Relaxed structures from a DFT study of these cases:
- an O vacancy near the interface of amorphous Al2O3 on amorphous InGaZn4O7
- an O vacancy with added 2 H near the interface of amorphous Al2O3 on amorphous InGaZn4O7

They can include metastable forms and reference structures, such as a clean host or a free molecule. Learned potentials proposed many of the starting structures, and made any amorphous part.

A periodic cell (Al52Ga11H2In11O154Zn44, charge +3, net moment 1 μB), relaxed in HSE06:
274
Lattice="11 0 0 0 11 0 0 0 25.5228" pbc="T T T"
O 2.149 0.291 -0.002
Al 3.593 1.313 0.012
Zn 3.558 4.39 0
Zn 0.537 1.337 0.13
O 5.553 3.952 0.125
Al 10.625 4.588 0.296
Zn 2.263 6.933 0.293
O 8.507 7.62 0.291
Zn 10.501 7.883 0.283
Zn 5.09 8.621 0.36
Ga 6.643 0.467 0.461
In 7.312 5.667 0.453
O 6.983 9.686 0.588
O 3.21 8.812 0.732
Zn 8.598 2.33 1.334
O 2.966 5.592 1.409
O 6.033 7.122 1.456
O 3.945 1.828 1.675
O 10.42 1.632 1.809
O 7.718 4.071 1.957
O 0.882 7.617 2.045
O 6.856 1.4 2.057
O 10.74 4.541 2.115
In 7.739 8.412 2.121
In 5.633 3.155 2.251
Zn 4.425 6.481 2.386
Zn 1.323 5.721 2.535
Zn 2.394 8.915 2.533
Zn 10.755 10.994 2.775
O 9.498 9.508 2.868
Ga 3.05 0.932 3.037
Zn 0.361 2.828 3.133
O 1.676 10.651 3.071
O 4.783 4.795 3.279
O 8.788 6.842 3.413
Zn 10.571 7.945 3.421
In 8.937 4.67 3.558
O 3.748 7.886 3.599
Zn 6.295 0.587 3.735
O 6.96 9.538 3.652
O 2.157 2.415 3.785
O 4.402 10.894 3.759
Zn 5.191 9.003 4.34
O 5.295 2.396 4.389
O 1.873 5.457 4.436
Ga 8.673 10.116 4.537
O 10.275 3.449 4.7
In 3.393 3.824 4.671
O 10.315 0.198 4.788
Zn 5.794 5.542 4.769
O 0.804 8.312 4.898
O 7.464 4.574 4.996
Zn 2.536 7.293 5.038
O 7.673 0.544 5.222
Ga 8.195 7.103 5.217
Zn 1.028 10.315 5.253
O 6.384 7.232 5.388
Zn 4.356 0.585 5.61
In 0.372 4.893 5.825
O 8.898 8.745 5.784
Zn 9.482 1.594 5.926
O 9.648 6.176 5.956
O 2.521 0.271 6.146
In 6.465 3.11 6.143
O 4.667 4.575 6.103
O 5.186 9.72 6.188
O 1.832 3.637 6.686
In 10.719 7.995 6.701
O 3.297 7.768 6.759
Zn 6.672 10.838 6.774
O 5.422 1.446 7.042
Zn 1.6 1.703 6.952
Zn 5.31 7.946 6.962
O 8.2 2.335 7.229
H 9.069 5.247 7.323
O 0.842 9.582 7.395
Zn 2.945 9.659 7.365
O 0.787 6.265 7.476
O 10.792 1.553 7.557
Zn 4.733 5.072 7.968
O 6.338 4.065 8.254
O 9.051 4.969 8.269
Zn 2.512 6.871 8.256
Zn 9.757 2.938 8.481
Ga 2.013 3.861 8.542
O 5.643 6.803 8.46
O 7.213 10.038 8.5
Zn 4.262 1.206 8.577
Zn 0.179 10.929 8.614
H 7.945 10.625 8.735
Zn 7.008 2.36 8.822
O 2.603 2.156 8.905
Zn 7.265 5.633 8.909
O 3.982 10.305 8.906
Zn 10.64 5.805 9.03
O 3.174 5.142 9.126
In 8.817 8.492 9.236
O 0.408 4.019 9.452
O 9.606 10.362 9.719
O 2.432 7.774 9.904
O 5.713 1.458 9.96
O 8.665 2.285 10.117
O 1.286 0.015 10.235
Zn 5.768 10.39 10.216
O 7.649 7.096 10.261
O 10.496 7.2 10.327
Zn 5.577 7.365 10.323
In 2.944 9.662 10.66
Ga 8.69 0.555 10.899
In 2.201 1.745 11.009
Ga 1.168 7.341 11.138
Zn 3.504 5.161 11.231
O 4.883 8.913 11.224
Ga 5.389 2.495 11.436
O 6.602 3.929 11.381
Zn 10.931 10.135 11.447
O 7.285 10.573 11.4
O 3.717 3.237 11.508
Ga 8.367 3.545 11.478
Zn 0.432 4.392 11.454
O 9.549 4.91 11.7
O 3.571 0.357 11.796
Zn 8.928 6.987 11.797
O 4.998 6.224 11.873
O 1.713 5.79 12.038
O 1.261 8.901 12.07
O 9.921 0.551 12.211
O 0.787 2.679 12.217
O 9.416 8.722 12.589
Zn 6.404 5.335 12.837
O 8.436 2.534 13.027
Zn 4.76 7.902 12.977
Zn 7.778 9.668 13.047
O 5.639 1.639 13.146
Ga 10.254 2.045 13.267
Al 4.151 0.523 13.43
O 8.017 6.269 13.557
Zn 0.004 8.627 13.694
Zn 9.692 5.346 13.796
O 3.023 7.539 13.852
Zn 4.312 3.264 14.132
Al 2.015 6.083 14.051
O 6.394 8.37 14.069
Ga 7.047 2.375 14.232
Zn 1.639 2.665 14.199
O 2.726 4.431 14.219
O 0.205 6.692 14.171
O 3.233 1.64 14.308
O 6.188 4.077 14.349
O 4.245 9.964 14.32
O 10.475 3.74 14.365
O 0.248 1.27 14.522
O 7.209 10.702 14.617
Al 2.858 8.912 14.945
O 1.24 9.63 14.854
Al 7.58 7.34 14.968
Al 5.806 9.781 15.259
Al 0.369 10.983 15.623
O 7.784 1.886 15.836
O 9.094 7.808 15.798
O 1.764 6.007 15.934
Al 8.118 0.177 16.031
O 4.313 5.696 15.992
Al 0.135 6.739 16.021
O 9.699 10.408 15.963
Al 10.744 3.771 16.101
Al 2.928 4.461 16.146
Al 5.874 4.792 16.083
O 4.601 3.248 16.173
O 1.477 3.256 16.247
O 6.785 6.389 16.179
O 10.079 5.415 16.534
O 5.327 0.155 16.552
O 3.18 8.394 16.584
O 6.423 8.904 16.674
O 7.373 4.17 16.989
Al 9.718 8.952 16.98
O 0.873 0.531 17.128
Al 4.834 1.778 17.128
O 0.323 8.191 17.06
O 9.831 2.892 17.246
Al 3.52 6.501 17.412
Al 1.601 2 17.539
Al 8.565 5.34 17.544
Al 7.94 2.554 17.566
Al 6.422 7.451 17.773
Al 1.913 8.639 17.826
O 7.722 10.998 17.757
O 3.27 1.524 17.925
O 3.034 4.745 17.911
Al 6.072 10.237 17.977
O 6.156 2.336 18.224
O 5.037 6.525 18.407
O 7.79 6.593 18.527
O 2.415 7.188 18.618
O 9.459 9.416 18.67
O 2.215 10.016 18.836
O 1.079 2.95 18.92
O 5.936 8.8 19.04
O 8.783 1.891 19.094
Al 10.191 3.061 19.103
O 9.166 4.567 19.096
Al 3.309 0.333 19.237
O 5.068 0.117 19.313
Al 8.927 0.129 19.252
Al 2.489 4.191 19.463
Al 5.714 3.097 19.733
O 3.911 3.105 20.07
O 6.439 4.69 20.055
O 1.118 5.281 20.065
Al 8.166 5.618 20.134
Al 5.176 5.928 20.062
O 0.706 8.396 20.135
Al 9.98 8.502 20.069
O 10.652 0.224 20.26
Al 1.996 6.951 20.317
Al 1.169 10.129 20.402
O 9.29 7.003 20.462
Al 5.001 8.648 20.538
O 3.553 5.575 20.614
O 7.736 10.788 20.566
Al 6.082 0.334 20.845
O 2.422 0.426 20.776
O 10.514 2.995 20.945
O 3.279 8.334 20.958
O 5.847 2.048 21.146
O 5.833 7.17 21.159
Al 0.562 4.324 21.403
O 5.277 9.973 21.648
Al 10.729 1.392 21.667
O 9.503 9.168 21.667
Al 4.168 2.604 21.807
O 2.177 3.725 22.03
O 8.373 5.513 21.996
O 1.807 6.625 22.119
Al 9.008 7.259 22.189
Al 8.369 10.45 22.239
O 0.935 10.056 22.342
O 9.229 1.074 22.536
Al 3.259 5.329 22.471
Al 2.324 0.302 22.565
Al 2.943 8.062 22.718
O 3.921 1.135 22.78
O 4.654 4.047 22.767
O 10.787 4.783 22.948
O 6.814 0.297 22.996
O 1.042 1.595 22.952
Al 5.931 7.223 23.022
O 7.624 7.864 23.044
O 4.176 6.825 23.129
Al 8.959 4.532 23.284
O 10.406 7.469 23.292
Al 10.588 9.297 23.332
O 7.537 3.343 23.352
Al 5.043 10.555 23.365
Al 7.881 1.629 23.518
O 3.237 9.831 23.474
Al 0.802 6.329 23.623
Al 1.628 3.258 23.761
Al 6 4.156 23.879
O 8.923 9.885 23.919
O 2.268 5.082 24.065
O 6.448 5.829 24.075
O 5.748 8.839 24.083
O 1.906 7.856 24.194
Al 7.673 8.82 24.57
O 2.994 2.726 24.772
O 0.274 9.533 25.046
Al 2.099 9.554 24.971
O 5.034 0.385 25.075
O 0.373 3.175 25.098
O 9.023 4.729 25.067
O 8.005 1.451 25.243
O 0.331 6.13 25.405

A periodic cell (Al52Ga11H2In11O154Zn44, charge +2), relaxed in HSE06:
274
Lattice="11 0 0 0 11 0 0 0 25.5228" pbc="T T T"
Al 3.594 1.319 0.004
Zn 3.552 4.395 0.017
O 5.549 3.962 0.126
Zn 0.538 1.348 0.152
Al 10.625 4.595 0.306
Zn 2.255 6.941 0.296
O 8.506 7.618 0.28
Zn 10.508 7.893 0.349
Zn 5.084 8.617 0.357
Ga 6.64 0.469 0.465
In 7.311 5.666 0.466
O 6.982 9.688 0.571
O 3.201 8.813 0.727
Zn 8.588 2.337 1.34
O 2.951 5.602 1.412
O 6.015 7.125 1.448
O 3.941 1.828 1.665
O 10.41 1.637 1.803
O 7.716 4.078 1.961
O 6.847 1.408 2.052
O 10.737 4.546 2.121
O 0.848 7.628 2.07
In 7.733 8.411 2.111
In 5.625 3.165 2.268
Zn 4.408 6.494 2.403
Zn 2.383 8.924 2.539
Zn 1.311 5.735 2.553
O 9.492 9.519 2.826
Zn 10.768 10.992 2.775
Ga 3.041 0.94 3.038
O 1.676 10.668 2.994
Zn 0.35 2.825 3.137
O 4.763 4.807 3.281
O 8.756 6.84 3.37
Zn 10.544 7.966 3.48
In 8.933 4.678 3.583
O 3.721 7.893 3.61
O 6.932 9.565 3.602
Zn 6.259 0.601 3.733
O 2.151 2.428 3.766
O 4.382 10.891 3.758
Zn 5.194 8.992 4.338
O 5.274 2.408 4.365
O 1.871 5.463 4.44
Ga 8.645 10.144 4.483
O 10.267 3.43 4.704
In 3.379 3.82 4.688
O 10.301 0.211 4.767
Zn 5.778 5.538 4.778
O 7.428 4.538 4.974
O 0.75 8.293 4.969
Zn 2.494 7.318 5.065
O 7.658 0.567 5.193
Ga 8.183 7.114 5.185
O 6.37 7.237 5.364
Zn 0.936 10.285 5.372
Zn 4.335 0.528 5.627
O 8.893 8.753 5.665
In 0.369 4.896 5.825
Zn 9.473 1.617 5.904
O 9.625 6.132 5.878
O 2.497 0.27 6.13
In 6.445 3.099 6.143
O 4.662 4.568 6.114
O 5.233 9.728 6.173
O 1.835 3.624 6.675
O 3.297 7.785 6.77
In 10.614 7.989 6.812
Zn 6.697 10.878 6.787
O 5.389 1.451 7.024
Zn 1.591 1.69 6.973
Zn 5.31 7.972 6.971
O 8.172 2.308 7.221
H 9.082 5.223 7.3
O 0.838 9.61 7.386
Zn 2.885 9.661 7.397
O 0.79 6.236 7.471
O 10.773 1.545 7.552
Zn 4.75 5.086 7.976
O 9.076 4.935 8.245
O 6.351 4.073 8.265
Zn 2.504 6.867 8.255
O 5.656 6.811 8.45
Zn 9.746 2.931 8.472
Ga 2.014 3.864 8.532
O 7.149 10.081 8.526
Zn 4.253 1.197 8.574
Zn 0.118 10.912 8.627
Zn 7.004 2.357 8.83
H 7.947 10.553 8.807
O 2.594 2.152 8.902
Zn 7.294 5.639 8.907
O 3.962 10.302 8.899
Zn 10.643 5.804 9.036
In 8.857 8.382 8.997
O 3.183 5.136 9.125
O 0.422 4.006 9.46
O 9.549 10.318 9.719
O 2.452 7.761 9.914
O 5.693 1.458 9.951
O 8.661 2.274 10.107
O 7.668 7.1 10.246
Zn 5.808 10.378 10.197
O 1.267 10.993 10.227
Zn 5.63 7.376 10.322
O 10.554 7.097 10.431
In 2.947 9.662 10.659
Ga 8.695 0.536 10.892
In 2.173 1.731 10.995
Zn 3.535 5.144 11.223
Ga 1.218 7.313 11.174
O 4.898 8.92 11.216
Ga 5.38 2.473 11.439
O 6.6 3.899 11.4
Zn 0.44 4.402 11.446
Zn 10.886 10.063 11.407
O 3.711 3.22 11.518
Ga 8.366 3.512 11.48
O 7.244 10.67 11.472
O 9.55 4.863 11.713
O 3.545 0.358 11.813
Zn 8.951 7.038 11.752
O 5.019 6.223 11.868
O 1.763 5.763 12.077
O 1.278 8.896 12.076
O 9.961 0.557 12.176
O 0.804 2.689 12.232
O 9.431 8.753 12.612
Zn 6.432 5.333 12.823
O 8.44 2.505 13.037
Zn 4.775 7.902 12.961
Zn 7.784 9.687 13.045
O 5.615 1.649 13.172
Ga 10.264 2.034 13.252
Al 4.13 0.523 13.441
O 8.034 6.285 13.539
Zn 0.03 8.631 13.692
Zn 9.709 5.349 13.751
O 3.045 7.536 13.86
Al 2.039 6.074 14.046
Zn 4.321 3.247 14.127
O 6.402 8.377 14.07
Ga 7.051 2.369 14.235
Zn 1.642 2.669 14.192
O 2.747 4.422 14.24
O 0.225 6.692 14.176
O 3.223 1.627 14.348
O 4.251 9.964 14.327
O 10.478 3.748 14.365
O 6.204 4.079 14.352
O 0.239 1.282 14.537
O 7.216 10.707 14.632
Al 2.872 8.909 14.948
O 1.256 9.636 14.866
Al 7.595 7.339 14.952
Al 5.813 9.781 15.258
Al 0.379 10.988 15.626
O 7.783 1.888 15.848
O 9.094 7.812 15.803
O 1.789 6.013 15.943
Al 8.127 0.182 16.039
O 4.328 5.696 15.999
Al 0.155 6.734 16.019
O 9.709 10.414 15.974
Al 10.746 3.774 16.095
Al 2.945 4.453 16.149
Al 5.887 4.794 16.073
O 4.61 3.249 16.175
O 6.801 6.393 16.173
O 1.48 3.263 16.254
O 10.095 5.42 16.546
O 5.327 0.157 16.559
O 3.188 8.394 16.59
O 6.409 8.905 16.68
O 7.378 4.177 16.994
Al 9.726 8.951 16.979
O 0.88 0.533 17.135
Al 4.838 1.779 17.128
O 0.331 8.19 17.06
O 9.836 2.898 17.247
Al 3.516 6.502 17.405
Al 1.606 2.005 17.538
Al 8.571 5.35 17.539
Al 7.944 2.562 17.568
Al 6.423 7.451 17.768
Al 1.918 8.641 17.826
O 7.724 10.991 17.763
O 3.274 1.528 17.931
O 3.044 4.742 17.915
Al 6.071 10.237 17.978
O 6.16 2.337 18.228
O 5.034 6.534 18.407
O 7.788 6.594 18.529
O 2.413 7.187 18.618
O 9.468 9.417 18.67
O 2.217 10.016 18.841
O 1.083 2.949 18.925
O 5.944 8.802 19.046
O 8.788 1.891 19.091
Al 10.194 3.065 19.101
O 9.166 4.569 19.095
Al 3.31 0.336 19.241
O 5.069 0.117 19.318
Al 8.928 0.128 19.25
Al 2.491 4.192 19.466
Al 5.714 3.098 19.734
O 3.912 3.104 20.075
O 6.437 4.691 20.053
O 1.117 5.282 20.064
Al 8.165 5.62 20.131
Al 5.175 5.93 20.058
O 0.709 8.398 20.142
Al 9.984 8.503 20.069
O 10.655 0.227 20.263
Al 1.999 6.951 20.317
Al 1.17 10.131 20.408
O 9.292 7.003 20.457
Al 5.005 8.647 20.538
O 3.553 5.575 20.613
O 7.739 10.792 20.566
Al 6.085 0.334 20.85
O 2.424 0.424 20.782
O 10.513 3.001 20.943
O 3.283 8.331 20.957
O 5.85 2.05 21.148
O 5.833 7.168 21.159
Al 0.561 4.329 21.405
O 5.279 9.971 21.648
Al 10.728 1.398 21.667
O 9.503 9.169 21.663
Al 4.172 2.605 21.811
O 2.177 3.732 22.031
O 8.373 5.515 21.994
O 1.808 6.624 22.118
Al 9.009 7.263 22.184
Al 8.374 10.453 22.238
O 0.931 10.061 22.351
O 9.227 1.08 22.535
Al 3.258 5.329 22.474
Al 2.321 0.306 22.575
Al 2.946 8.06 22.717
O 3.922 1.136 22.78
O 4.657 4.051 22.766
O 1.041 1.607 22.945
O 10.784 4.784 22.948
O 6.815 0.298 22.99
Al 5.933 7.222 23.022
O 7.624 7.87 23.036
O 4.178 6.823 23.128
Al 8.955 4.538 23.289
O 10.408 7.467 23.279
Al 10.589 9.29 23.343
O 7.534 3.347 23.352
Al 5.044 10.549 23.366
Al 7.879 1.632 23.519
O 3.24 9.826 23.466
Al 0.8 6.335 23.627
Al 1.628 3.266 23.764
Al 5.997 4.162 23.886
O 8.926 9.887 23.916
O 2.265 5.087 24.067
O 6.457 5.833 24.076
O 5.745 8.835 24.078
O 1.906 7.857 24.188
Al 7.677 8.819 24.569
O 3.003 2.736 24.765
Al 2.096 9.555 24.966
O 5.033 0.384 25.069
O 0.38 3.185 25.104
O 9.023 4.73 25.07
O 0.273 9.522 25.055
O 7.999 1.455 25.242
O 0.326 6.14 25.407
O 2.145 0.303 25.469

A periodic cell (Al52Ga11H2In11O154Zn44, charge +2), relaxed in HSE06:
274
Lattice="11 0 0 0 11 0 0 0 25.5228" pbc="T T T"
Zn 3.551 4.39 0.023
O 5.551 3.967 0.129
Zn 0.539 1.347 0.16
Al 10.63 4.6 0.307
Zn 2.272 6.933 0.285
O 8.509 7.623 0.295
Zn 10.517 7.899 0.378
Zn 5.087 8.621 0.372
Ga 6.64 0.472 0.466
In 7.314 5.67 0.47
O 6.984 9.691 0.59
O 3.2 8.808 0.728
Zn 8.592 2.345 1.338
O 2.958 5.603 1.417
O 6.018 7.122 1.455
O 3.942 1.861 1.649
O 10.408 1.636 1.806
O 7.718 4.077 1.964
O 6.839 1.425 2.051
O 10.742 4.551 2.12
O 0.838 7.636 2.081
In 7.731 8.404 2.133
In 5.618 3.171 2.271
Zn 4.414 6.486 2.412
Zn 2.382 8.921 2.543
Zn 1.315 5.748 2.559
O 9.489 9.522 2.846
Zn 10.77 10.998 2.796
Ga 3.034 0.949 3.008
O 1.677 10.673 2.978
Zn 0.359 2.832 3.13
O 4.782 4.8 3.303
O 8.777 6.841 3.376
Zn 10.561 7.977 3.515
In 8.947 4.678 3.576
O 3.718 7.888 3.609
O 6.92 9.54 3.634
Zn 6.286 0.55 3.694
O 2.162 2.447 3.738
O 4.398 10.904 3.679
O 5.23 2.386 4.445
O 1.885 5.471 4.44
Zn 5.132 9.039 4.359
Ga 8.656 10.143 4.495
O 10.276 3.428 4.697
In 3.372 3.834 4.708
O 10.321 0.2 4.79
Zn 5.755 5.606 4.809
O 7.422 4.597 4.956
O 0.777 8.298 4.994
Zn 2.528 7.318 5.104
O 7.659 0.573 5.166
Ga 8.215 7.071 5.195
O 6.411 7.271 5.42
Zn 0.984 10.302 5.402
Zn 4.37 0.731 5.534
O 8.916 8.738 5.671
In 0.386 4.896 5.824
Zn 9.496 1.617 5.907
O 9.66 6.121 5.889
O 2.558 0.36 6.077
O 4.672 4.59 6.123
In 6.473 3.164 6.157
O 5.061 9.829 6.163
O 1.864 3.626 6.665
O 3.402 7.762 6.772
Zn 6.64 10.926 6.766
In 10.697 8.004 6.874
Zn 1.6 1.698 6.974
H 7.908 9.112 6.956
O 5.47 1.486 7.096
Zn 5.49 8.097 7.058
O 8.208 2.356 7.191
H 9.098 5.237 7.319
Zn 3.108 9.71 7.267
O 0.984 9.641 7.378
O 0.855 6.213 7.471
O 10.794 1.543 7.567
O 7.357 9.38 7.733
Zn 4.771 5.134 7.977
Zn 2.566 6.892 8.243
O 6.373 4.1 8.261
O 9.088 4.957 8.265
Zn 9.77 2.948 8.468
Ga 2.033 3.884 8.525
O 5.662 6.823 8.502
Zn 4.266 1.21 8.584
Zn 0.19 10.898 8.62
Zn 7.012 2.37 8.796
O 2.619 2.171 8.917
Zn 7.307 5.671 8.928
O 4.015 10.318 8.944
Zn 10.67 5.832 9.023
In 8.916 8.422 9.024
O 3.207 5.135 9.139
O 0.435 4.014 9.447
O 9.632 10.285 9.715
O 2.429 7.722 9.925
O 5.716 1.499 9.982
O 8.652 2.257 10.08
O 7.699 7.148 10.249
O 1.284 0.018 10.274
Zn 5.664 7.428 10.352
O 10.561 7.058 10.478
In 2.882 9.627 10.618
Zn 5.528 10.557 10.579
Ga 8.675 0.486 10.77
In 2.226 1.742 11.008
Zn 3.545 5.18 11.204
Ga 1.215 7.292 11.209
O 4.808 8.881 11.285
O 7.266 10.531 11.347
Ga 5.403 2.547 11.449
O 6.635 3.937 11.391
Zn 0.452 4.391 11.431
Zn 10.871 10.072 11.434
Ga 8.388 3.489 11.467
O 3.724 3.25 11.555
O 3.678 0.343 11.744
O 9.565 4.838 11.718
Zn 8.962 7.036 11.762
O 5.042 6.219 11.88
O 1.773 5.748 12.101
O 1.273 8.898 12.08
O 9.859 0.539 12.151
O 0.792 2.662 12.206
O 9.442 8.746 12.638
Zn 6.459 5.343 12.829
Zn 4.761 7.86 12.999
Zn 7.812 9.706 13.031
O 8.444 2.534 13.054
O 5.647 1.642 13.155
Ga 10.251 1.998 13.218
Al 4.157 0.523 13.422
O 8.057 6.279 13.549
Zn 9.725 5.321 13.742
Zn 0.037 8.62 13.709
O 3.033 7.531 13.885
Zn 4.302 3.257 14.105
Al 2.033 6.066 14.066
O 6.403 8.369 14.075
O 3.194 1.638 14.244
Ga 7.053 2.382 14.242
Zn 1.603 2.684 14.188
O 0.228 6.682 14.191
O 6.19 4.079 14.348
O 2.731 4.418 14.261
O 4.25 9.976 14.331
O 10.511 3.732 14.37
O 0.231 1.245 14.497
O 7.218 10.703 14.616
O 1.256 9.631 14.876
Al 7.603 7.336 14.954
Al 2.872 8.915 14.958
Al 5.818 9.772 15.251
Al 0.369 10.983 15.621
O 9.096 7.805 15.818
O 7.776 1.883 15.851
Al 8.12 0.177 16.037
O 4.324 5.683 16.005
O 1.79 6.011 15.97
Al 0.152 6.729 16.034
O 9.701 10.409 15.976
Al 10.746 3.77 16.104
Al 5.885 4.792 16.069
O 4.593 3.228 16.16
Al 2.945 4.436 16.159
O 6.798 6.391 16.171
O 1.477 3.248 16.264
O 5.331 0.157 16.557
O 10.092 5.413 16.554
O 3.192 8.399 16.598
O 6.415 8.907 16.681
O 7.374 4.172 16.99
Al 9.726 8.95 16.986
O 0.872 0.534 17.127
Al 4.836 1.775 17.133
O 0.33 8.19 17.069
O 9.831 2.892 17.252
Al 3.505 6.493 17.406
Al 8.565 5.348 17.541
Al 1.601 1.998 17.55
Al 7.941 2.558 17.571
Al 6.417 7.449 17.767
Al 1.918 8.641 17.831
O 7.722 10.994 17.765
O 3.271 1.52 17.935
O 3.047 4.73 17.925
Al 6.071 10.236 17.979
O 6.154 2.34 18.23
O 5.027 6.534 18.408
O 7.78 6.591 18.53
O 2.408 7.184 18.621
O 9.466 9.419 18.676
O 2.212 10.018 18.845
O 1.078 2.944 18.935
O 5.941 8.801 19.045
O 8.781 1.892 19.099
Al 10.188 3.065 19.107
O 9.16 4.569 19.097
Al 3.311 0.332 19.249
O 5.07 0.117 19.322
Al 8.926 0.129 19.255
Al 2.49 4.189 19.477
Al 5.711 3.098 19.739
O 3.91 3.099 20.083
O 6.433 4.692 20.056
O 1.113 5.282 20.067
Al 8.16 5.621 20.134
Al 5.172 5.931 20.059
O 0.707 8.399 20.148
Al 9.982 8.505 20.075
O 10.655 0.229 20.267
Al 1.996 6.95 20.321
Al 1.168 10.131 20.415
O 9.284 7.007 20.459
Al 5.005 8.646 20.54
O 3.551 5.574 20.617
O 7.739 10.79 20.571
O 2.425 0.421 20.788
Al 6.086 0.333 20.855
O 10.506 3.004 20.95
O 3.283 8.332 20.958
O 5.852 2.05 21.152
O 5.833 7.168 21.161
Al 0.556 4.332 21.409
Al 10.726 1.4 21.672
O 9.502 9.171 21.669
O 5.281 9.968 21.653
Al 4.176 2.604 21.819
O 2.172 3.739 22.033
O 8.373 5.517 21.997
O 1.808 6.626 22.12
Al 9.006 7.266 22.188
Al 8.374 10.452 22.246
O 0.93 10.062 22.358
O 9.226 1.081 22.54
Al 3.256 5.332 22.478
Al 2.32 0.307 22.581
Al 2.945 8.063 22.719
O 3.924 1.135 22.786
O 4.658 4.053 22.768
O 1.041 1.609 22.945
O 6.815 0.299 22.994
O 10.784 4.785 22.955
Al 5.933 7.227 23.028
O 7.623 7.875 23.043
O 4.178 6.827 23.131
Al 8.954 4.541 23.293
O 10.406 7.468 23.281
O 7.533 3.349 23.357
Al 10.59 9.29 23.354
Al 5.046 10.545 23.372
Al 7.878 1.635 23.521
O 3.242 9.827 23.47
Al 0.798 6.34 23.631
Al 1.623 3.27 23.764
Al 5.997 4.168 23.89
O 8.926 9.889 23.924
O 2.266 5.094 24.072
O 6.459 5.837 24.079
O 5.747 8.838 24.09
O 1.904 7.861 24.188
Al 7.681 8.819 24.583
O 3.006 2.742 24.751
Al 2.098 9.557 24.972
O 5.036 0.386 25.071
O 0.383 3.186 25.11
O 9.026 4.732 25.074
O 0.275 9.525 25.063
O 8 1.456 25.245
O 0.33 6.146 25.412
O 2.151 0.309 25.469
Al 3.599 1.328 25.516
